Relaxed point defects in ScTlHf2S6 (P-31m)

Each is one defect in a periodic cell, named by the atoms that it adds and removes. Nearby atoms may have rearranged, and its site needn't be the most stable one. Unless it was free, the lattice is the bulk crystal's, which may come from another functional.

One S vacancy (Hf12S35Sc6Tl6), relaxed in r2SCAN:
59
Lattice="-9.5513 -5.5144 0 9.5513 -5.5144 0 -19.1026 0 15.6672" pbc="T T T"
Sc -3.262 -5.514 0.015
Hf -3.233 -9.178 0.118
Hf -0.076 -7.355 0.063
Sc 3.111 -5.514 0.066
Sc 9.403 -5.514 0.081
Hf -0.076 -3.674 0.063
Hf -3.233 -1.851 0.118
S 2.08 -7.486 1.415
S -4.434 -7.326 1.436
S -4.434 -3.703 1.436
S 2.08 -3.543 1.415
S -1.13 -9.156 1.511
S -1.096 -5.514 1.477
S 5.245 -5.514 1.5
S -1.13 -1.872 1.511
Tl -6.613 -5.514 2.8
Tl 3.128 -5.514 4.041
Tl -3.111 -5.514 4.062
S -5.33 -9.162 6.426
S -8.483 -7.406 6.406
S -2.149 -7.375 6.443
S -11.778 -5.514 6.414
S 0.996 -5.514 6.42
S -2.149 -3.654 6.443
S -8.483 -3.622 6.406
S -5.33 -1.867 6.426
S -5.361 -5.514 6.453
Sc -9.587 -5.514 7.729
Hf -9.579 -9.177 7.84
Hf -9.579 -1.852 7.84
Hf -12.767 -7.337 7.852
Hf -6.413 -7.348 7.861
Sc -15.954 -5.514 7.858
Sc -3.22 -5.514 7.896
Hf -12.767 -3.692 7.852
Hf -6.413 -3.681 7.861
S -13.852 -9.146 9.304
S -17.033 -7.378 9.298
S -10.651 -7.362 9.258
S -20.141 -5.514 9.289
S -13.809 -5.514 9.304
S -7.463 -5.514 9.27
S -17.033 -3.651 9.298
S -10.651 -3.666 9.258
S -13.852 -1.882 9.304
Tl -9.659 -5.514 11.633
Tl -22.264 -5.514 11.69
Tl -16.033 -5.514 11.654
S -14.84 -7.32 14.225
S -24.472 -5.514 14.15
S -14.84 -3.709 14.225
S -18.139 -9.216 14.285
S -21.279 -7.401 14.302
S -18.14 -5.514 14.303
S -11.779 -5.514 14.348
S -21.279 -3.628 14.302
S -18.139 -1.813 14.285
Hf -15.952 -9.12 15.439
Hf -15.952 -1.908 15.439
